Relaxed structures: Fm-3m Cu(110) on Fm-3m K2Te(110)

11 cells of Cu(110) on 2 of K2Te(110), with [3-3-2] along [001]; the film is strained by −2.9% and −2.9% in the plane and +3.0% along its normal. The learned potential PET-MAD placed the film on the substrate, for up to three pairs of terminations. DFT then relaxed up to 6 Å on each side of the interface, with the rest of the substrate held and the rest of the film rigid, and the same atoms of each slab alone.

The interface (Cu110K28Te14), relaxed in r2SCAN+rVV10:
152
Lattice="0 8.1311 0 -11.4991 0 0 0 0 44.8" pbc="T T F"
K -8.63 1.867 6.888
K -2.88 1.867 6.888
K -8.629 6.262 6.884
K -2.879 6.262 6.884
Te -5.755 8.13 6.954
Te -0.005 8.13 6.954
Te -8.63 4.066 9.625
Te -2.881 4.066 9.625
K -5.752 2.044 9.72
K -0.003 2.044 9.72
K -5.753 6.087 9.723
K -0.003 6.087 9.723
Te -5.75 0 12.548
Te 0 0 12.548
K -8.624 2.033 12.548
K -2.875 2.033 12.548
K -8.624 6.098 12.548
K -2.875 6.098 12.548
K -5.75 2.033 15.423
K 0 2.033 15.423
Te -8.624 4.066 15.423
Te -2.875 4.066 15.423
K -5.75 6.098 15.423
K 0 6.098 15.423
Te -5.75 0 18.297
Te 0 0 18.297
K -8.624 2.033 18.297
K -2.875 2.033 18.297
K -8.624 6.098 18.297
K -2.875 6.098 18.297
K -0.026 2.086 21.113
Te -8.6 4.09 21.094
Te -2.907 4.072 21.092
K -11.481 6.075 21.133
K -5.74 2.051 21.226
K -5.767 6.108 21.224
K -8.738 2.031 23.828
K -2.814 6.166 23.819
Te -0.013 0.031 23.922
K -2.821 2.168 24.039
K -8.665 6.046 24.036
Te -5.751 0.056 24.441
Cu -0.475 1.202 26.323
Cu -11.007 7.067 26.328
Cu -4.851 1.844 26.438
Cu -6.632 6.43 26.435
Cu -7.702 0.503 26.481
Cu -5.742 4.137 26.468
Cu -3.776 7.773 26.48
Cu -8.845 2.709 26.642
Cu -1.499 3.442 26.552
Cu -9.982 4.831 26.558
Cu -2.63 5.57 26.644
Cu -9.902 0.793 27.64
Cu -2.623 1.53 27.594
Cu -8.859 6.747 27.595
Cu -1.578 7.484 27.644
Cu -10.977 2.995 27.742
Cu -3.69 3.69 27.652
Cu -7.79 4.588 27.656
Cu -0.504 5.278 27.747
Cu -6.781 2.339 27.799
Cu -4.7 5.938 27.797
Cu -5.74 0.072 27.876
Cu -7.865 0.445 29.031
Cu -0.53 1.169 28.952
Cu -4.666 1.921 29.041
Cu -1.586 3.391 29.04
Cu -9.896 4.886 29.041
Cu -6.815 6.358 29.04
Cu -10.95 7.109 28.952
Cu -3.616 7.833 29.031
Cu -8.88 2.676 29.086
Cu -5.74 4.139 29.072
Cu -2.602 5.602 29.087
Cu -9.953 0.814 30.3
Cu -2.587 1.549 30.308
Cu -6.781 2.287 30.341
Cu -10.988 3.031 30.309
Cu -3.655 3.77 30.322
Cu -7.827 4.509 30.322
Cu -0.495 5.248 30.311
Cu -4.701 5.993 30.341
Cu -8.894 6.729 30.309
Cu -1.528 7.465 30.301
Cu -5.741 0.074 30.353
Cu -7.848 0.443 31.605
Cu -0.517 1.185 31.6
Cu -4.684 1.922 31.614
Cu -8.886 2.657 31.62
Cu -1.561 3.404 31.617
Cu -5.741 4.14 31.625
Cu -9.921 4.876 31.616
Cu -2.596 5.623 31.62
Cu -6.798 6.358 31.613
Cu -10.965 7.095 31.6
Cu -3.634 7.838 31.605
Cu -5.741 0.074 32.906
Cu -9.923 0.814 32.906
Cu -2.605 1.553 32.906
Cu -6.786 2.292 32.906
Cu -10.968 3.031 32.906
Cu -3.65 3.77 32.906
Cu -7.832 4.51 32.906
Cu -0.514 5.249 32.906
Cu -4.696 5.988 32.906
Cu -8.877 6.727 32.906
Cu -1.56 7.466 32.906
Cu -7.832 0.445 34.18
Cu -0.515 1.184 34.18
Cu -4.696 1.923 34.18
Cu -8.878 2.662 34.18
Cu -1.56 3.401 34.18
Cu -5.741 4.141 34.18
Cu -9.923 4.88 34.18
Cu -2.605 5.619 34.18
Cu -6.787 6.358 34.18
Cu -10.968 7.097 34.18
Cu -3.651 7.837 34.18
Cu -5.742 0.075 35.453
Cu -9.924 0.814 35.453
Cu -2.606 1.554 35.453
Cu -6.787 2.293 35.453
Cu -10.969 3.032 35.453
Cu -3.651 3.771 35.453
Cu -7.833 4.51 35.453
Cu -0.515 5.25 35.453
Cu -4.697 5.989 35.453
Cu -8.878 6.728 35.453
Cu -1.561 7.467 35.453
Cu -7.834 0.443 36.766
Cu -0.516 1.182 36.766
Cu -4.698 1.921 36.766
Cu -8.88 2.66 36.766
Cu -1.562 3.4 36.766
Cu -5.743 4.139 36.766
Cu -9.925 4.878 36.766
Cu -2.607 5.617 36.766
Cu -6.789 6.356 36.766
Cu -10.97 7.096 36.766
Cu -3.653 7.835 36.766
Cu -5.744 0.073 37.963
Cu -9.926 0.812 37.963
Cu -2.608 1.552 37.963
Cu -6.79 2.291 37.963
Cu -10.971 3.03 37.963
Cu -3.654 3.769 37.963
Cu -7.835 4.508 37.963
Cu -0.517 5.248 37.963
Cu -4.699 5.987 37.963
Cu -8.88 6.726 37.963
Cu -1.563 7.465 37.963

The strained slab of Fm-3m Cu(110) alone (Cu110), relaxed in r2SCAN+rVV10:
110
Lattice="0 8.1311 0 -11.4991 0 0 0 0 25.6" pbc="T T F"
Cu -7.831 0.45 7.058
Cu -0.515 1.189 7.058
Cu -4.697 1.928 7.058
Cu -8.877 2.668 7.057
Cu -1.561 3.406 7.058
Cu -5.742 4.146 7.059
Cu -9.923 4.885 7.058
Cu -2.607 5.623 7.057
Cu -6.786 6.363 7.058
Cu -10.969 7.103 7.058
Cu -3.652 7.841 7.058
Cu -5.742 0.08 8.253
Cu -9.922 0.82 8.251
Cu -2.606 1.558 8.251
Cu -6.787 2.298 8.252
Cu -10.968 3.037 8.251
Cu -3.651 3.776 8.252
Cu -7.833 4.515 8.252
Cu -0.515 5.254 8.251
Cu -4.696 5.993 8.252
Cu -8.877 6.733 8.251
Cu -1.561 7.471 8.251
Cu -7.832 0.449 9.587
Cu -0.514 1.188 9.586
Cu -4.696 1.928 9.587
Cu -8.878 2.667 9.587
Cu -1.56 3.406 9.586
Cu -5.741 4.145 9.587
Cu -9.923 4.885 9.586
Cu -2.605 5.623 9.587
Cu -6.787 6.363 9.587
Cu -10.968 7.102 9.586
Cu -3.65 7.841 9.587
Cu -5.741 0.079 10.861
Cu -9.922 0.818 10.861
Cu -2.604 1.558 10.861
Cu -6.786 2.297 10.861
Cu -10.968 3.036 10.861
Cu -3.65 3.776 10.861
Cu -7.832 4.514 10.861
Cu -0.514 5.254 10.861
Cu -4.695 5.993 10.861
Cu -8.877 6.732 10.861
Cu -1.559 7.471 10.861
Cu -7.831 0.448 12.154
Cu -0.513 1.188 12.154
Cu -4.695 1.927 12.154
Cu -8.877 2.666 12.154
Cu -1.559 3.405 12.154
Cu -5.74 4.144 12.154
Cu -9.922 4.884 12.154
Cu -2.604 5.623 12.154
Cu -6.786 6.362 12.154
Cu -10.967 7.101 12.154
Cu -3.65 7.841 12.154
Cu -5.74 0.079 13.44
Cu -9.921 0.818 13.44
Cu -2.604 1.557 13.44
Cu -6.785 2.296 13.44
Cu -10.967 3.035 13.44
Cu -3.649 3.775 13.44
Cu -7.831 4.514 13.44
Cu -0.513 5.253 13.44
Cu -4.695 5.992 13.44
Cu -8.876 6.731 13.44
Cu -1.558 7.471 13.44
Cu -7.831 0.449 14.713
Cu -0.513 1.188 14.713
Cu -4.695 1.927 14.713
Cu -8.877 2.666 14.713
Cu -1.559 3.405 14.713
Cu -5.74 4.145 14.713
Cu -9.922 4.884 14.713
Cu -2.604 5.623 14.713
Cu -6.786 6.362 14.713
Cu -10.967 7.101 14.713
Cu -3.65 7.841 14.713
Cu -5.741 0.079 15.987
Cu -9.923 0.819 15.987
Cu -2.605 1.558 15.987
Cu -6.786 2.297 15.987
Cu -10.968 3.036 15.987
Cu -3.65 3.775 15.987
Cu -7.832 4.514 15.987
Cu -0.514 5.254 15.987
Cu -4.696 5.993 15.987
Cu -8.877 6.732 15.987
Cu -1.56 7.471 15.987
Cu -7.833 0.447 17.3
Cu -0.515 1.186 17.3
Cu -4.697 1.925 17.3
Cu -8.878 2.665 17.3
Cu -1.561 3.404 17.3
Cu -5.742 4.143 17.3
Cu -9.924 4.882 17.3
Cu -2.606 5.621 17.3
Cu -6.788 6.36 17.3
Cu -10.969 7.1 17.3
Cu -3.652 7.839 17.3
Cu -5.743 0.077 18.497
Cu -9.925 0.817 18.497
Cu -2.607 1.556 18.497
Cu -6.789 2.295 18.497
Cu -10.97 3.034 18.497
Cu -3.653 3.773 18.497
Cu -7.834 4.513 18.497
Cu -0.516 5.252 18.497
Cu -4.698 5.991 18.497
Cu -8.879 6.73 18.497
Cu -1.562 7.469 18.497
